Relaxed crystal structures

Hf3CP (Cmcm), relaxed in r2SCAN:
{"group": "Cmcm", "cell": {"a": 3.411, "b": 10.898, "c": 8.543}, "sites": [["Hf", "4c", 0, 0.064, 0.25], ["Hf", "8f", 0, 0.367, 0.059], ["C", "4a", 0, 0, 0], ["P", "4c", 0, 0.7456, 0.25]]}

Hf24C8P8H (Pmm2), no spin, relaxed in r2SCAN:
{"group": "Pmm2", "cell": {"a": 8.514, "b": 6.816, "c": 10.962}, "sites": [["Hf", "1a", 0, 0, 0.064], ["Hf", "1b", 0, 0.5, 0.0635], ["Hf", "2g", 0, 0.255, 0.5698], ["Hf", "1c", 0.5, 0, 0.9362], ["Hf", "1d", 0.5, 0.5, 0.9358], ["Hf", "2h", 0.5, 0.25, 0.4363], ["Hf", "2e", 0.1942, 0, 0.3655], ["Hf", "2f", 0.1893, 0.5, 0.3676], ["Hf", "4i", 0.1921, 0.2496, 0.868], ["Hf", "2e", 0.3095, 0, 0.6339], ["Hf", "2f", 0.3087, 0.5, 0.6334], ["Hf", "4i", 0.3086, 0.2503, 0.1336], ["C", "2e", 0.2502, 0, 0.0006], ["C", "2f", 0.2505, 0.5, 0.0005], ["C", "4i", 0.2487, 0.249, 0.5006], ["P", "1a", 0, 0, 0.7465], ["P", "1b", 0, 0.5, 0.7501], ["P", "2g", 0, 0.2514, 0.2426], ["P", "1c", 0.5, 0, 0.2547], ["P", "1d", 0.5, 0.5, 0.2558], ["P", "2h", 0.5, 0.2501, 0.7555], ["H", "1a", 0, 0, 0.4636]]}
